Relaxed structures from a DFT study of an interstitial N2 molecule in amorphous In2O3

They can include metastable forms and reference structures, such as a clean host or a free molecule. Learned potentials proposed many of the starting structures, and made any amorphous part.

A periodic cell (In72N2O108), relaxed in r2SCAN:
182
Lattice="13.5484 0 0 0 13.5484 0 0 0 13.5484" pbc="T T T"
In 0.546 2.467 0.144
O 5.25 4.667 0.064
In 9.675 6.236 0.148
In 3.973 11.259 0.343
In 12.86 6.586 0.627
N 7.643 8.946 0.572
In 11.355 3.615 0.725
O 0.86 11.33 0.737
O 1.063 0.597 0.956
O 13.025 8.629 0.995
O 11.341 10.656 0.963
O 2.851 9.521 1.105
O 3.029 6.25 1.161
O 10.039 8.055 1.217
In 6.783 5.41 1.327
In 4.266 7.956 1.29
O 5.839 11.134 1.345
In 12.657 12.387 1.254
O 4.453 2.229 1.496
O 11.256 5.552 1.538
In 9.314 0.912 1.578
In 3.718 4.32 1.643
In 3.022 0.606 1.727
In 9.453 10.869 1.722
O 6.167 7.33 1.907
O 8.286 12.68 1.864
O 13.08 2.994 1.975
O 8.663 5.314 2.106
O 0.557 5.957 2.106
O 10.34 2.639 2.237
O 3.242 12.117 2.24
O 11.252 0.035 2.257
O 7.763 2.191 2.386
In 1.727 10.74 2.672
In 12.255 9.416 2.792
O 5.517 4.491 2.861
O 2.257 3.759 3.008
In 10.152 6.584 3.132
O 13.244 11.4 3.088
In 6.692 12.014 3.107
In 5.901 2.145 3.175
In 1.72 7.208 3.165
O 8.025 10.231 3.17
O 5.45 0.095 3.329
In 11.943 1.749 3.392
In 0.285 4.392 3.399
O 3.6 7.959 3.37
In 7.113 8.367 3.388
In 8.944 3.607 3.543
O 0.745 9.012 3.589
O 10.726 10.667 3.712
O 2.689 0.789 3.822
O 11.794 7.638 3.827
O 8.765 7.605 4.32
In 3.814 12.587 4.301
O 5.382 10.88 4.355
O 10.292 4.964 4.521
In 2.912 2.726 4.638
O 12.776 3.228 4.705
O 2.668 10.738 4.659
In 12.128 12.088 4.725
O 12.756 0.481 4.832
O 4.921 2.476 4.943
O 7.335 3.895 4.883
In 5.731 5.352 4.905
O 0.825 6.136 4.859
O 5.945 7.537 4.934
O 10.018 2.056 4.962
In 4.29 9.091 5.004
In 9.14 10.773 5.03
O 7.807 12.466 5.048
O 3.781 4.875 5.463
In 1.05 9.627 5.63
In 12.356 6.934 5.673
In 9.153 0.419 5.922
In 11.187 3.739 5.975
O 0.04 11.365 6.012
O 10.438 12.212 6.069
O 1.627 2.643 6.224
O 7.853 9.717 6.22
In 6.132 11.411 6.243
In 2.447 6.172 6.255
In 8.236 7.54 6.338
O 2.592 8.268 6.253
O 4.662 13.053 6.301
In 13.541 1.305 6.531
O 12.998 8.642 6.604
In 5.492 1.587 6.66
O 7.522 1.358 6.925
In 7.786 3.755 6.918
O 7.067 5.821 6.87
O 4.956 9.749 6.901
O 10.314 7.468 6.992
O 12.19 5.399 7.053
O 12.291 2.686 7.545
O 9.714 3.973 7.582
O 1.485 0.291 7.842
O 5.944 3.433 7.75
O 1.73 5.119 7.874
In 2.623 3.081 7.96
In 0.48 11.868 7.953
O 7.018 11.95 8.023
In 3.418 13.091 7.995
O 12.587 13.429 8.022
O 9.705 0.52 8.106
In 11.485 9.037 8.06
O 2.416 11.026 8.135
O 4.063 1.572 8.171
In 3.492 8.881 8.17
O 4.189 6.805 8.291
O 7.788 7.95 8.422
In 7.805 10.056 8.356
In 10.87 12.306 8.367
In 10.563 5.952 8.517
O 9.872 10.43 8.466
In 13.377 4.397 8.58
In 6.209 6.386 8.748
In 7.725 0.182 8.832
O 12.541 10.689 8.877
In 10.609 2.418 8.985
O 1.072 2.799 9.401
O 11.866 7.502 9.408
O 1.82 8.049 9.427
In 2.648 6.068 9.62
In 0.287 0.868 9.742
In 5.446 2.991 9.729
O 3.522 3.94 9.65
O 11.527 4.368 9.659
O 4.228 9.708 9.908
O 3.73 12.843 10.008
O 6.354 1.129 10.077
O 9.165 6.026 10.118
O 8.94 2.609 10.248
O 11.911 1.426 10.269
O 6.362 4.824 10.349
In 2.718 11.054 10.268
O 0.831 12.351 10.328
O 0.43 5.593 10.379
In 0.063 7.742 10.549
O 7.541 9.93 10.455
O 6.344 7.479 10.618
In 8.475 7.926 10.569
O 10.865 12.291 10.631
O 8.184 12.898 10.723
In 12.653 11.311 10.94
In 2.531 2.902 11.225
In 9.177 11.123 11.2
In 8.388 4.425 11.319
In 5.615 9.407 11.346
In 12.055 5.062 11.513
O 3.422 5.819 11.526
O 9.955 9.157 11.481
In 4.934 13.523 11.485
O 4.451 2.143 11.582
In 8.061 1.247 11.67
O 1.242 1.315 11.704
O 13.02 9.499 11.793
In 11.313 0.584 12.026
In 5.468 6.136 12
O 5.427 11.384 12.192
O 2.366 10.881 12.257
O 11.52 6.914 12.514
O 7.453 3.028 12.596
O 10.245 4.464 12.586
O 0.943 7.448 12.58
O 12.757 12.717 12.658
In 1.429 12.927 12.705
O 7.727 5.969 12.88
O 4.916 8.076 12.855
O 6.402 0.487 12.962
O 12.157 2.188 13.038
In 1.934 5.678 12.953
O 9.548 0.733 13.071
O 13.381 4.735 13.119
N 7.514 8.671 13.07
In 11.251 8.992 13.125
O 8.803 11.172 13.246
O 3.508 13.286 13.235
In 5.605 2.532 13.293
O 2.338 3.588 13.274
In 1.114 9.448 13.299
In 7.029 12.122 13.511

A periodic cell (In72N2O108), relaxed in HSE06:
182
Lattice="13.5484 0 0 0 13.5484 0 0 0 13.5484" pbc="T T T"
In 0.56 2.495 0.143
O 5.27 4.676 0.058
In 9.688 6.215 0.163
In 3.959 11.261 0.343
In 12.862 6.58 0.645
N 7.648 8.937 0.585
In 11.347 3.6 0.736
O 0.832 11.333 0.749
O 1.123 0.651 0.928
O 13.014 8.623 1.006
O 11.294 10.627 0.964
O 3.035 6.227 1.123
O 2.844 9.53 1.077
O 10.053 8.014 1.22
In 12.604 12.328 1.249
In 6.784 5.441 1.326
In 4.24 7.945 1.275
O 5.816 11.168 1.356
O 4.47 2.236 1.471
O 11.267 5.53 1.548
In 9.314 0.902 1.58
In 3.735 4.329 1.643
In 3.05 0.601 1.718
In 9.424 10.872 1.734
O 6.147 7.345 1.914
O 8.288 12.68 1.893
O 13.08 2.986 1.965
O 8.657 5.296 2.109
O 0.552 5.972 2.138
O 11.267 0.052 2.22
O 10.336 2.626 2.239
O 3.212 12.112 2.233
O 7.774 2.158 2.443
In 1.702 10.742 2.667
O 5.523 4.498 2.845
In 12.225 9.394 2.805
O 2.276 3.76 3.012
In 5.889 2.114 3.15
In 10.143 6.554 3.145
O 13.211 11.382 3.09
In 6.688 12.002 3.123
In 1.685 7.224 3.203
O 8.012 10.21 3.176
O 5.439 0.076 3.304
O 3.551 7.983 3.344
In 11.942 1.745 3.389
In 0.299 4.375 3.381
In 7.102 8.348 3.413
In 8.933 3.593 3.558
O 0.716 9.022 3.599
O 10.712 10.661 3.719
O 2.716 0.783 3.803
O 11.761 7.627 3.857
O 8.726 7.538 4.333
In 3.812 12.573 4.288
O 5.371 10.877 4.368
O 10.277 4.938 4.523
In 2.916 2.702 4.629
O 2.651 10.734 4.638
O 12.758 3.244 4.676
In 12.134 12.083 4.742
O 12.753 0.482 4.83
O 4.925 2.461 4.917
O 7.335 3.949 4.904
In 5.719 5.364 4.876
O 0.823 6.137 4.875
O 5.881 7.529 4.899
O 10.008 2.05 4.973
In 4.265 9.086 4.994
In 9.13 10.793 5.034
O 7.791 12.453 5.055
O 3.791 4.893 5.463
In 1.048 9.627 5.628
In 12.366 6.93 5.689
In 9.145 0.419 5.93
In 11.186 3.735 5.975
O 0.042 11.356 6.022
O 10.431 12.234 6.041
O 1.635 2.614 6.209
O 7.881 9.699 6.223
In 2.444 6.164 6.253
O 2.58 8.258 6.255
In 6.106 11.396 6.258
O 4.649 13.041 6.294
In 8.291 7.542 6.369
In 13.531 1.298 6.534
In 5.504 1.599 6.641
O 12.998 8.641 6.594
O 7.508 1.315 6.924
In 7.791 3.812 6.923
O 7.09 5.863 6.908
O 4.916 9.747 6.886
O 10.337 7.457 7.026
O 12.194 5.394 7.059
O 12.286 2.684 7.537
O 9.718 3.97 7.585
O 1.474 0.29 7.844
O 5.979 3.414 7.75
O 1.743 5.103 7.869
In 2.602 3.06 7.957
In 0.479 11.865 7.961
O 7.028 11.927 8.014
In 3.408 13.106 7.979
O 12.585 13.416 8.007
O 9.694 0.511 8.115
O 4.055 1.578 8.114
In 11.52 9.041 8.067
In 3.485 8.88 8.181
O 2.414 11.047 8.157
O 4.213 6.824 8.325
O 7.814 7.978 8.443
In 7.863 10.07 8.355
O 9.916 10.437 8.405
In 10.873 12.32 8.391
In 10.589 5.956 8.548
In 13.38 4.399 8.586
In 7.709 0.167 8.822
In 6.226 6.423 8.764
O 12.56 10.686 8.888
In 10.608 2.421 8.988
O 1.055 2.79 9.384
O 11.89 7.515 9.415
O 1.812 8.013 9.399
O 3.515 3.904 9.647
In 2.662 6.059 9.604
In 0.28 0.862 9.737
In 5.458 3.007 9.719
O 11.545 4.369 9.675
O 4.188 9.693 9.938
O 3.776 12.848 9.981
O 6.366 1.148 10.063
O 9.176 6.04 10.13
O 11.896 1.381 10.249
O 8.972 2.631 10.274
O 6.363 4.839 10.344
In 2.733 11.096 10.277
O 0.815 12.358 10.313
O 0.432 5.588 10.379
O 7.554 9.946 10.451
O 6.37 7.491 10.635
In 0.084 7.735 10.554
In 8.489 7.94 10.571
O 10.864 12.256 10.645
O 8.203 12.917 10.71
In 12.66 11.313 10.944
In 2.538 2.874 11.215
In 9.163 11.14 11.241
In 8.399 4.436 11.327
In 5.616 9.411 11.334
In 12.074 5.049 11.535
O 3.434 5.834 11.501
O 9.934 9.169 11.512
In 4.939 13.532 11.482
O 4.46 2.139 11.572
O 1.254 1.296 11.672
In 8.078 1.253 11.658
O 13.007 9.505 11.801
In 11.34 0.616 12.044
In 5.466 6.146 11.996
O 5.415 11.372 12.2
O 2.322 10.919 12.251
O 11.534 6.899 12.528
O 7.449 3.022 12.572
O 10.262 4.464 12.598
O 0.962 7.471 12.569
O 12.751 12.732 12.674
In 1.423 12.947 12.728
O 6.411 0.489 12.942
In 1.946 5.69 12.918
O 7.748 5.96 12.895
O 4.934 8.076 12.855
O 12.192 2.261 12.983
O 9.572 0.773 13.072
O 13.418 4.776 13.124
N 7.529 8.673 13.086
In 11.248 8.962 13.128
O 2.332 3.595 13.226
O 3.52 13.275 13.229
In 5.608 2.551 13.265
In 1.097 9.461 13.295
O 8.76 11.198 13.267
In 6.99 12.134 13.528
